Relaxed point defects in HfTeO5 (Cc)

Each is one defect in a periodic cell, named by the atoms that it adds and removes. Nearby atoms may have rearranged, and its site needn't be the most stable one. Unless it was free, the lattice is the bulk crystal's, which may come from another functional.

Hf in place of one Te atom (Hf11O50Te9, charge -2), loosely relaxed in r2SCAN:
70
Lattice="6.6361 -7.1522 -0.0405 -8.0861 -2.3841 5.3336 -5.1861 -7.1522 -5.2527" pbc="T T T"
Te -0.8 -13.064 -4.115
Hf -3.89 -10.656 -3.864
O -5.764 -6.665 -3.809
Hf -3.881 -5.965 -3.841
O -1.739 -9.853 -3.295
O -1.707 -14.592 -3.226
O 2.264 -11.468 -3.002
O -4.347 -9.022 -2.976
O -0.658 -7.425 -2.47
O -0.686 -12.206 -2.42
O -7.286 -9.817 -2.411
O -3.232 -11.52 -1.983
O -3.194 -6.718 -1.965
O 3.378 -9.167 -1.936
O -9.805 -9.105 -1.901
Te -1.563 -10.735 -1.484
Te -1.497 -5.98 -1.472
Te -8.111 -8.368 -1.426
O 0.18 -5.19 -1.256
Hf -4.639 -13.105 -1.203
Hf 1.989 -10.727 -1.247
O 0.124 -10.003 -1.231
Hf 2.031 -5.958 -1.246
O -6.491 -12.336 -1.097
Hf -4.515 -8.397 -1.125
O -6.427 -7.648 -1.145
O -2.466 -9.279 -0.683
O -2.442 -14.008 -0.604
O -9.089 -11.594 -0.574
O 4.161 -6.851 -0.61
O -2.464 -4.457 -0.608
O 1.545 -7.615 -0.399
O 1.565 -2.794 -0.365
O -5.072 -14.77 -0.31
O -5.072 -10.068 -0.316
O -5.117 -5.204 -0.314
O -1.364 -6.851 0.13
O -1.41 -11.635 0.203
O -7.995 -9.261 0.247
O -1.396 -2.112 0.214
O -8.063 -13.963 0.32
O -3.938 -12.359 0.7
O -10.557 -9.942 0.708
O -4.018 -7.552 0.677
O 2.683 -5.189 0.667
O -3.939 -2.811 0.704
Te -8.88 -10.707 1.198
Hf -2.142 -8.352 1.247
Te -8.877 -5.936 1.211
Te -2.255 -3.57 1.168
Hf 1.358 -8.295 1.409
Hf -5.3 -6.062 1.395
O -0.564 -4.289 1.445
O -7.2 -11.44 1.512
Hf -5.308 -10.702 1.479
O -7.213 -6.706 1.46
O -0.352 -9.149 1.561
O -3.167 -5.075 2.05
O -3.269 -9.928 2.13
O -9.826 -7.452 2.075
O -5.827 -9.042 2.313
O 0.82 -6.651 2.296
O -5.758 -4.42 2.363
O -8.761 -5.088 2.91
O -2.121 -7.387 2.985
O -4.662 -6.734 3.382
Te -3.003 -10.776 3.814
Te -2.963 -5.986 3.845
Hf -6.064 -3.548 4.01
O -1.327 -10.027 4.106

Te in place of one O atom (Hf10O49Te11, charge +2), loosely relaxed in r2SCAN:
70
Lattice="6.6361 -7.1522 -0.0405 -8.0861 -2.3841 5.3336 -5.1861 -7.1522 -5.2527" pbc="T T T"
Hf -3.775 -10.582 -4.077
Hf -3.993 -5.96 -4.098
Te -0.764 -13.086 -4.04
O -5.799 -6.792 -3.798
O -1.765 -9.896 -3.418
O -1.742 -14.575 -3.163
O 2.262 -11.518 -3.099
O -4.451 -9.126 -3.036
O -0.73 -7.505 -2.626
O -0.584 -12.176 -2.393
O -7.319 -9.829 -2.4
O -3.358 -6.755 -2.177
O -3.19 -11.534 -2.044
O 3.286 -9.176 -1.916
Te -1.676 -6.022 -1.884
O -9.755 -9.047 -1.838
Te -1.544 -10.704 -1.553
Te -8.06 -8.329 -1.366
Hf 1.965 -10.895 -1.3
O 0.147 -9.986 -1.211
Hf -4.521 -8.485 -1.238
Hf 2.256 -5.976 -1.229
Hf -4.6 -12.919 -1.144
O -6.483 -12.349 -1.139
O -6.384 -7.637 -1.096
O -2.482 -9.211 -0.87
O -9.09 -11.65 -0.676
O -2.382 -13.914 -0.633
O -5.043 -14.688 -0.512
O 3.991 -6.998 -0.517
O -2.572 -4.449 -0.481
O 0.616 -4.949 -0.446
O -5.067 -10.113 -0.308
O -5.134 -5.348 -0.34
O 1.046 -7.396 -0.18
O -7.936 -14.128 0.236
O -1.445 -11.492 0.241
O -7.97 -9.283 0.245
O -1.396 -2.182 0.294
O -10.591 -9.913 0.57
O -3.949 -12.305 0.712
O -3.885 -7.626 0.687
Te -0.324 -6.157 0.694
O 2.793 -5.178 0.703
O -4.031 -2.785 0.688
Te -8.935 -10.763 1.044
Te -8.855 -5.856 1.156
Te -2.361 -3.57 1.204
Te -2.282 -8.555 1.332
O -7.275 -11.53 1.409
Hf -5.333 -6.1 1.405
Hf -5.446 -10.759 1.463
Hf 1.515 -8.488 1.49
O -7.267 -6.715 1.56
O -0.594 -4.35 1.595
O -9.9 -7.443 1.823
O -0.14 -9.234 2.011
O -3.151 -5.15 2.039
O -3.371 -9.919 2.186
O 0.781 -6.532 2.174
O -5.702 -4.466 2.321
O -5.947 -9.097 2.357
O -2.069 -7.403 2.895
O -8.834 -5.134 2.935
O -4.626 -6.834 3.369
Te -2.948 -6.015 3.849
Hf -6.171 -3.352 3.812
Te -3.079 -10.882 3.901
O -1.5 -9.97 4.147
O -6.528 -4.953 4.862

Te in place of one O atom (Hf10O49Te11, charge +4), loosely relaxed in r2SCAN:
70
Lattice="6.6361 -7.1522 -0.0405 -8.0861 -2.3841 5.3336 -5.1861 -7.1522 -5.2527" pbc="T T T"
Te -1.084 -13.206 -4.071
Hf -4.035 -7.056 -3.953
Hf -3.896 -10.747 -3.894
O 0.69 -13.705 -3.845
O -1.872 -14.663 -3.165
O -2.014 -9.923 -3.191
O -4.41 -8.872 -3.1
O -0.796 -12.203 -2.499
O -0.848 -7.338 -2.415
O -7.302 -9.805 -2.339
O -3.35 -6.568 -2.096
O -3.347 -11.552 -1.905
O 3.75 -9.081 -1.929
O -9.905 -9.121 -1.825
Te -1.627 -10.746 -1.503
Te -1.613 -5.838 -1.515
O -0.049 -9.803 -1.415
Te -8.187 -8.391 -1.342
Hf 1.91 -6.039 -1.335
Hf -4.735 -8.521 -1.154
O -6.496 -7.571 -1.157
Hf -4.458 -13.098 -1.114
Hf 1.939 -9.943 -1.15
O 0.13 -5.258 -1.148
O -9.08 -11.632 -0.872
O -6.574 -12.724 -0.644
O 4.162 -6.88 -0.589
O -5.032 -4.679 -0.638
O -2.384 -4.339 -0.573
O -2.527 -14.006 -0.539
O -2.625 -9.289 -0.538
O -5.228 -10.19 -0.404
O 1.568 -7.893 -0.403
O 1.589 -2.99 -0.419
O -1.253 -11.651 0.126
O -8.432 -14.017 0.204
O -1.487 -6.797 0.156
O -5.198 -14.651 0.311
O -8.003 -9.186 0.32
O -1.201 -2.088 0.327
O -10.451 -10.139 0.59
O -4.042 -7.587 0.615
O -3.747 -12.23 0.739
O 2.433 -5.364 0.67
O -3.827 -2.647 0.767
Hf -5.282 -5.704 0.988
Te -2.254 -8.228 1.104
Te -6.628 -13.698 1.178
Te -2.196 -3.524 1.198
Te -8.755 -10.705 1.31
Te -8.728 -5.858 1.289
O -0.624 -9.037 1.417
Hf -4.876 -10.535 1.483
Hf 1.25 -8.369 1.531
O -7.06 -6.617 1.452
O -0.577 -4.31 1.662
O -3.186 -5.118 1.88
O -6.18 -12.008 2.011
O -5.717 -4.15 2.034
O -3.092 -9.669 2.19
O -9.775 -7.179 2.198
O -6.044 -9.259 2.299
O 0.707 -6.759 2.444
O -2.09 -7.36 2.839
O -8.392 -4.771 2.895
O -4.806 -6.804 3.15
Te -3.175 -6.02 3.629
Hf -5.884 -3.841 3.909
Te -2.73 -10.692 3.974
O -7.67 -2.785 4.485

Te in place of one O atom (Hf10O49Te11, charge +6), loosely relaxed in r2SCAN:
70
Lattice="6.6361 -7.1522 -0.0405 -8.0861 -2.3841 5.3336 -5.1861 -7.1522 -5.2527" pbc="T T T"
Hf -4.027 -7.016 -4.077
Te -0.92 -13.136 -4.003
Hf -3.81 -10.621 -3.898
O 0.815 -13.63 -3.632
O -1.792 -14.642 -3.197
O -1.65 -9.83 -3.244
O -4.337 -8.837 -3.134
O -0.658 -7.396 -2.503
O -0.7 -12.175 -2.371
O -7.242 -9.81 -2.334
O -3.282 -6.719 -2.097
O -3.217 -11.412 -1.979
O 3.466 -9.08 -1.953
Te -1.585 -5.979 -1.516
Hf -4.332 -13.036 -1.395
Te -1.482 -10.709 -1.408
Te -8.195 -8.416 -1.384
Hf -4.653 -8.331 -1.186
Hf 1.905 -5.798 -1.174
O 0.039 -5.162 -1.195
O 0.26 -10.083 -1.118
O -6.535 -7.605 -1.069
Hf 2.11 -10.845 -0.97
O -6.348 -12.591 -0.776
O -2.628 -14.009 -0.569
O -8.942 -11.666 -0.599
O -2.407 -9.194 -0.63
O 4.269 -6.804 -0.538
O -2.475 -4.478 -0.51
O 1.643 -3.032 -0.494
O 1.608 -7.539 -0.408
O -5.059 -5.417 -0.376
O -5.035 -9.982 -0.307
O -5.258 -14.753 0.081
O -1.359 -6.87 0.172
O -8.015 -13.983 0.337
O -1.611 -11.592 0.269
O -7.96 -9.283 0.295
O -1.324 -2.113 0.31
O -10.438 -10.145 0.521
O -3.88 -7.618 0.657
O 2.687 -5.137 0.702
O -4.235 -12.363 0.781
O -3.905 -2.85 0.769
Te -6.175 -13.43 1.058
Te -8.773 -10.742 1.207
Te -2.161 -8.298 1.165
Hf 1.326 -8.378 1.303
Te -9.008 -5.9 1.312
Te -2.133 -3.574 1.254
Hf -5.476 -6.283 1.362
O -7.007 -11.436 1.545
O -0.542 -9.133 1.495
O -7.406 -6.747 1.48
Hf -5.19 -10.283 1.589
O -0.44 -4.28 1.623
O -3.018 -5.089 2.071
O -5.74 -4.518 2.107
O -3.164 -9.729 2.172
O -10.032 -7.265 2.218
O 0.798 -6.754 2.237
O -5.866 -8.63 2.26
O -1.978 -7.415 2.895
O -8.649 -4.904 2.926
O -4.601 -6.76 3.327
O -4.685 -2.017 3.328
Te -2.953 -6.014 3.734
Hf -5.953 -3.811 3.837
Te -2.917 -10.731 3.938
O -7.77 -2.92 4.47

Te in place of one O atom (Hf10O49Te11, charge -2), loosely relaxed in r2SCAN:
70
Lattice="6.6361 -7.1522 -0.0405 -8.0861 -2.3841 5.3336 -5.1861 -7.1522 -5.2527" pbc="T T T"
Hf -4.064 -6.23 -4.253
Te -0.943 -13.071 -4.025
O 0.666 -13.924 -3.914
Hf -3.574 -10.485 -3.805
O -1.614 -9.838 -3.256
O 2.181 -11.716 -3.226
O -1.855 -14.559 -3.138
O -4.506 -8.964 -3.124
O -0.613 -7.417 -2.527
O -0.595 -12.152 -2.381
O -7.395 -9.758 -2.444
O -3.465 -6.818 -2.242
O 3.384 -9.089 -2.08
O -3.059 -11.483 -1.9
O -9.851 -9.116 -1.786
Te -1.862 -6.011 -1.665
Hf 2.106 -10.762 -1.616
Te -1.424 -10.693 -1.388
Te -8.143 -8.324 -1.426
O -6.596 -12.5 -1.273
Hf -4.685 -8.462 -1.257
Hf -4.638 -12.858 -1.201
O -6.474 -7.578 -1.183
Hf 2.121 -5.958 -1.249
O 0.239 -9.914 -1.139
O -2.63 -4.323 -0.991
O -2.455 -9.17 -0.8
O 0.325 -5.178 -0.735
O -2.39 -13.967 -0.578
O -9.042 -11.655 -0.56
O -5.123 -10.231 -0.531
O 3.819 -6.828 -0.433
O -5.096 -5.072 -0.379
O 1.56 -2.942 -0.417
O -5.02 -14.516 -0.328
O 1.158 -7.465 0.029
O -7.913 -9.272 0.213
O -1.291 -2.115 0.166
O -8.186 -14 0.335
O -1.303 -11.62 0.263
O -3.921 -2.697 0.528
O -4.361 -7.551 0.571
O -3.878 -12.307 0.691
O -10.446 -10.035 0.722
O 2.565 -5.156 0.822
Te -0.109 -6.213 0.879
Te -2.264 -3.484 1.05
Te -8.72 -10.713 1.2
Te -2.43 -8.255 1.181
Te -8.835 -5.934 1.223
Hf -5.306 -5.845 1.315
Hf -5.222 -10.642 1.405
O -7.074 -11.541 1.464
O -0.718 -9.125 1.498
Hf 1.207 -8.97 1.535
O -7.158 -6.662 1.559
O -3.325 -9.817 1.673
O 0.116 -4.61 1.932
O -9.764 -7.503 1.96
O -3.323 -5.402 2.083
O -5.694 -3.962 2.164
O -5.948 -9.123 2.358
O 0.762 -6.984 2.428
O -8.686 -5.037 2.874
O -2.424 -7.777 3.148
O -4.886 -6.724 3.431
Te -2.86 -10.657 3.83
Te -3.079 -6.137 3.833
Hf -5.877 -3.717 4.133
O -7.452 -2.696 4.583

Te in place of one O atom (Hf10O49Te11, charge -4), loosely relaxed in r2SCAN:
70
Lattice="6.6361 -7.1522 -0.0405 -8.0861 -2.3841 5.3336 -5.1861 -7.1522 -5.2527" pbc="T T T"
O 0.083 -11.467 -4.239
Hf -4.006 -6.724 -4.216
Te -0.945 -13.103 -3.924
Hf -3.939 -10.808 -3.832
O -5.951 -6.792 -3.661
Te 1.791 -11.376 -3.252
O -1.931 -9.989 -3.199
O -4.436 -9.011 -3.194
O -1.847 -14.629 -3.126
O -0.785 -7.411 -2.411
O -7.295 -9.805 -2.301
O -3.549 -6.763 -2.241
O -0.875 -12.394 -2.148
O 3.443 -9.119 -2.023
O -3.357 -11.485 -1.841
O -9.913 -9.057 -1.747
O -6.445 -12.366 -1.584
Te -1.625 -10.759 -1.473
Te -1.457 -5.905 -1.464
O 0.002 -9.851 -1.391
Hf -4.619 -8.297 -1.377
Te -8.17 -8.361 -1.326
Hf 2.171 -6.006 -1.312
O -6.472 -7.587 -1.157
O 0.359 -5.322 -1.178
Hf -4.707 -13.027 -1.001
Hf 1.963 -9.982 -0.823
O -9.016 -11.556 -0.725
O -2.484 -9.166 -0.745
O -2.43 -13.986 -0.568
O -5.095 -9.974 -0.45
O 4.145 -6.536 -0.47
O -2.787 -4 -0.47
O -5.191 -4.768 -0.386
O 1.658 -7.873 -0.277
O 1.673 -3.071 -0.347
O -5.172 -14.737 -0.206
O -1.34 -11.53 0.239
O -7.938 -9.228 0.3
O -1.116 -7.005 0.283
O -1.525 -1.936 0.397
O -3.868 -7.46 0.462
O -3.719 -12.279 0.731
O -10.375 -10.116 0.743
O 2.57 -5.226 0.809
O -6.083 -12.289 0.897
Te -2.176 -8.334 1.03
O -4.075 -2.647 1.143
Te -8.725 -5.928 1.233
Hf -5.226 -5.867 1.203
Te -8.69 -10.8 1.297
O -7.06 -6.697 1.347
O -0.656 -4.26 1.294
Te -2.337 -3.486 1.25
Hf -4.984 -10.606 1.356
O -0.533 -9.203 1.458
Hf 1.179 -8.191 1.635
O -3.181 -9.786 1.703
O -9.701 -7.332 2.01
O -3.234 -5.129 1.974
O -5.845 -4.365 2.246
O -6.088 -9.397 2.38
O 0.781 -6.53 2.434
O -2.152 -7.62 2.733
O -8.55 -5.059 2.93
O -4.876 -6.916 3.049
Te -2.944 -6.093 3.753
Te -2.768 -10.743 3.935
Hf -5.754 -3.882 4.07
O -7.459 -2.963 4.646

Te in place of one O atom (Hf10O49Te11, charge +3, atomic moments summing to 0.9 μB), loosely relaxed in r2SCAN:
70
Lattice="6.6361 -7.1522 -0.0405 -8.0861 -2.3841 5.3336 -5.1861 -7.1522 -5.2527" pbc="T T T"
Hf -3.993 -5.962 -4.084
Te -0.767 -13.101 -4.037
Hf -3.756 -10.615 -3.999
O -5.797 -6.805 -3.799
O -1.753 -9.866 -3.35
O -1.796 -14.603 -3.212
O 2.287 -11.509 -3.113
O -4.43 -9.138 -2.991
O -0.682 -7.497 -2.609
O -0.567 -12.187 -2.39
O -7.37 -9.848 -2.39
O -3.329 -6.771 -2.172
O -3.167 -11.512 -2.001
O 3.318 -9.17 -1.938
O -9.854 -9.043 -1.884
Te -1.648 -6.024 -1.905
Te -1.495 -10.725 -1.509
Te -8.131 -8.332 -1.411
Hf 2.012 -10.928 -1.306
O -6.463 -12.373 -1.156
O 0.197 -10 -1.179
Hf -4.602 -8.413 -1.222
O -6.457 -7.625 -1.161
Hf 2.274 -5.975 -1.233
Hf -4.58 -12.971 -1.141
O -9.087 -11.647 -0.661
O -2.411 -9.21 -0.7
O -2.405 -13.924 -0.641
O 4.03 -6.977 -0.559
O -5.058 -14.735 -0.519
O -2.572 -4.45 -0.468
O -5.125 -5.385 -0.352
O 0.629 -4.948 -0.438
O -5.06 -10.061 -0.302
O 1.087 -7.4 -0.175
O -1.377 -11.552 0.239
O -8.006 -9.272 0.215
O -7.934 -14.122 0.25
O -1.384 -2.168 0.295
O -10.581 -9.928 0.609
O -3.924 -12.307 0.702
O -3.937 -7.583 0.687
Te -0.304 -6.15 0.697
O 2.8 -5.178 0.714
O -4.019 -2.775 0.656
Te -8.905 -10.762 1.058
Te -8.839 -5.872 1.163
Te -2.351 -3.558 1.203
Te -2.326 -8.512 1.316
O -7.255 -11.536 1.394
Hf -5.425 -10.766 1.449
Hf 1.395 -8.59 1.431
Hf -5.334 -5.97 1.452
O -7.233 -6.696 1.59
O -0.598 -4.353 1.612
O -0.472 -9.134 1.707
O -9.884 -7.457 1.797
O -3.169 -5.144 2.047
O -3.296 -9.942 2.127
O 0.777 -6.585 2.185
O -5.747 -4.246 2.25
O -5.924 -9.125 2.369
O -2.104 -7.442 2.917
O -8.817 -5.15 2.946
O -4.653 -6.773 3.369
Te -3.059 -10.882 3.891
Te -2.943 -6.014 3.864
Hf -6.171 -3.408 3.944
O -1.458 -9.985 4.127
O -6.465 -5.022 4.897

Te in place of one O atom (Hf10O49Te11, charge +5, atomic moments summing to 0.8 μB), loosely relaxed in r2SCAN:
70
Lattice="6.6361 -7.1522 -0.0405 -8.0861 -2.3841 5.3336 -5.1861 -7.1522 -5.2527" pbc="T T T"
Te -1.089 -13.21 -4.093
Hf -4.046 -7.043 -3.983
O 0.687 -13.697 -3.855
Hf -3.902 -10.743 -3.888
O -1.876 -14.649 -3.154
O -2.006 -9.921 -3.165
O -4.422 -8.87 -3.133
O -0.794 -12.212 -2.52
O -0.851 -7.341 -2.41
O -7.292 -9.787 -2.349
O -3.382 -6.607 -2.087
O 3.78 -9.063 -1.96
O -3.338 -11.565 -1.906
O -9.907 -9.122 -1.837
Te -1.618 -10.78 -1.497
Te -1.662 -5.857 -1.519
O 0.019 -9.926 -1.391
Hf 1.856 -5.943 -1.358
Te -8.186 -8.387 -1.335
Hf 1.985 -9.75 -1.165
Hf -4.725 -8.516 -1.187
Hf -4.462 -13.081 -1.08
O -6.487 -7.561 -1.125
O 0.054 -5.213 -1.135
O -9.078 -11.626 -0.876
O -4.951 -4.671 -0.675
O -6.583 -12.707 -0.636
O 4.169 -6.891 -0.599
O -2.573 -4.399 -0.561
O -2.537 -14.026 -0.508
O -2.587 -9.327 -0.518
O -5.213 -10.191 -0.433
O 1.56 -7.847 -0.417
O 1.618 -3.023 -0.429
O -1.155 -11.76 0.098
O -8.458 -14.018 0.173
O -1.485 -6.801 0.157
O -7.996 -9.195 0.322
O -1.202 -2.133 0.28
O -5.218 -14.611 0.359
O -10.455 -10.143 0.581
O -4.032 -7.624 0.615
O -3.702 -12.183 0.733
O 2.418 -5.381 0.655
O -3.848 -2.622 0.769
Te -2.228 -8.237 1.111
Hf -5.322 -5.827 1.091
Te -6.665 -13.661 1.195
Te -2.221 -3.518 1.198
Te -8.765 -10.708 1.303
Te -8.732 -5.872 1.312
O -0.592 -9.039 1.424
Hf -4.853 -10.491 1.455
O -7.084 -6.691 1.543
Hf 1.254 -8.307 1.551
O -0.595 -4.309 1.624
O -3.183 -5.118 1.887
O -6.146 -11.975 1.994
O -5.716 -4.227 2.024
O -3.063 -9.665 2.193
O -9.822 -7.165 2.212
O -6.029 -9.253 2.331
O 0.681 -6.721 2.467
O -2.091 -7.365 2.846
O -8.37 -4.762 2.893
O -4.803 -6.77 3.096
Te -3.152 -6.006 3.628
Hf -5.879 -3.858 3.902
Te -2.708 -10.673 3.965
O -7.649 -2.786 4.491

Te in place of one Hf atom (Hf9O50Te11, charge +2), loosely relaxed in r2SCAN:
70
Lattice="6.6361 -7.1522 -0.0405 -8.0861 -2.3841 5.3336 -5.1861 -7.1522 -5.2527" pbc="T T T"
Te -0.726 -13.069 -4.116
Hf -3.883 -10.741 -3.887
O -5.531 -6.688 -3.76
Te -3.75 -5.885 -3.802
O -1.747 -9.827 -3.26
O -1.649 -14.594 -3.247
O 2.308 -11.476 -3.045
O -4.353 -9.122 -2.973
O -0.58 -12.178 -2.441
O -7.291 -9.819 -2.372
O -0.716 -7.436 -2.407
O -3.187 -11.526 -1.965
O 3.419 -9.121 -1.977
O -3.289 -6.683 -2.044
Te -1.509 -10.736 -1.485
Te -8.162 -8.365 -1.425
Te -1.49 -5.957 -1.442
Hf -4.584 -13.043 -1.206
Hf 2.018 -10.731 -1.21
O 0.162 -9.978 -1.193
Hf -4.653 -8.455 -1.211
Hf 2.057 -5.964 -1.224
O 0.177 -5.213 -1.193
O -6.482 -12.393 -1.127
O -6.491 -7.631 -1.105
O -2.498 -13.999 -0.598
O -2.478 -9.238 -0.618
O 4.229 -6.854 -0.609
O -2.459 -4.472 -0.61
O -9.129 -11.581 -0.525
O 1.564 -7.616 -0.36
O 1.563 -2.863 -0.39
O -5.1 -10.104 -0.343
O -5.072 -5.235 -0.335
O -5.13 -14.802 -0.232
O -1.368 -11.619 0.195
O -1.413 -6.875 0.197
O -1.367 -2.118 0.222
O -7.961 -14.018 0.26
O -8.084 -9.227 0.288
O -3.941 -7.584 0.647
O -3.937 -12.359 0.712
O 2.758 -5.187 0.667
O -3.929 -2.812 0.685
O -10.697 -9.859 0.777
Te -8.884 -10.696 1.234
Te -2.268 -8.335 1.177
Te -8.858 -5.896 1.184
Te -2.234 -3.549 1.198
O -0.585 -9.066 1.442
Hf 1.286 -8.345 1.393
Hf -5.344 -5.968 1.429
O -7.214 -11.434 1.539
Hf -5.346 -10.679 1.479
O -7.228 -6.702 1.488
O -0.575 -4.335 1.468
O -3.207 -9.851 2.05
O -9.86 -7.476 2.072
O -3.2 -5.056 2.06
O -5.804 -9.011 2.316
O -5.829 -4.304 2.286
O 0.837 -6.72 2.35
O -2.112 -7.429 2.846
O -8.758 -5.082 2.897
O -4.651 -6.72 3.348
O -4.658 -1.956 3.337
Te -2.962 -10.778 3.826
Te -2.965 -5.984 3.815
Hf -6.077 -3.605 4.047
O -1.301 -10.011 4.073

Te in place of one Hf atom (Hf9O50Te11, charge +1, atomic moments summing to 0.9 μB), loosely relaxed in r2SCAN:
70
Lattice="6.6361 -7.1522 -0.0405 -8.0861 -2.3841 5.3336 -5.1861 -7.1522 -5.2527" pbc="T T T"
Te -0.783 -13.068 -4.115
Hf -3.878 -10.712 -3.875
O -5.678 -6.674 -3.773
Te -3.844 -5.872 -3.834
O -1.721 -14.601 -3.234
O -1.732 -9.843 -3.244
O 2.267 -11.445 -3.049
O -4.345 -9.08 -2.974
O -0.631 -12.187 -2.43
O -7.295 -9.818 -2.387
O -0.683 -7.433 -2.429
O -3.202 -11.511 -1.956
O 3.424 -9.124 -1.986
O -3.245 -6.691 -1.937
Te -1.514 -10.741 -1.476
Te -8.158 -8.372 -1.422
Te -1.494 -5.981 -1.444
Hf -4.592 -13.041 -1.212
Hf 2.02 -10.723 -1.21
O 0.161 -9.99 -1.18
Hf -4.628 -8.405 -1.21
Hf 2.046 -5.976 -1.242
O 0.173 -5.226 -1.185
O -6.48 -12.389 -1.142
O -6.484 -7.622 -1.138
O -2.49 -14.012 -0.583
O -9.09 -11.621 -0.557
O -2.463 -9.233 -0.607
O 4.189 -6.852 -0.633
O -2.449 -4.465 -0.593
O 1.563 -7.627 -0.361
O 1.564 -2.87 -0.39
O -5.147 -14.765 -0.284
O -5.076 -10.067 -0.345
O -5.074 -5.23 -0.336
O -1.384 -11.628 0.206
O -1.378 -6.879 0.222
O -1.382 -2.102 0.224
O -8.004 -14.021 0.254
O -8.008 -9.258 0.261
O -3.937 -12.358 0.711
O -10.566 -9.957 0.724
O -3.93 -7.58 0.673
O 2.712 -5.186 0.661
O -3.933 -2.81 0.69
Te -8.862 -10.71 1.217
Te -2.249 -8.33 1.181
Te -8.865 -5.917 1.207
Te -2.234 -3.553 1.187
Hf 1.297 -8.331 1.406
Hf -5.332 -5.959 1.433
O -7.194 -11.457 1.53
Hf -5.331 -10.69 1.457
O -0.572 -9.075 1.462
O -7.211 -6.693 1.492
O -0.563 -4.311 1.468
O -3.197 -9.848 2.048
O -3.185 -5.072 2.045
O -9.845 -7.45 2.098
O -5.807 -9.033 2.307
O 0.821 -6.7 2.331
O -5.806 -4.304 2.3
O -2.11 -7.441 2.86
O -8.746 -5.062 2.902
O -4.653 -6.736 3.338
O -4.661 -1.963 3.347
Te -2.965 -10.764 3.827
Te -2.966 -5.989 3.814
O -1.297 -10.008 4.095
Hf -6.065 -3.601 4.065
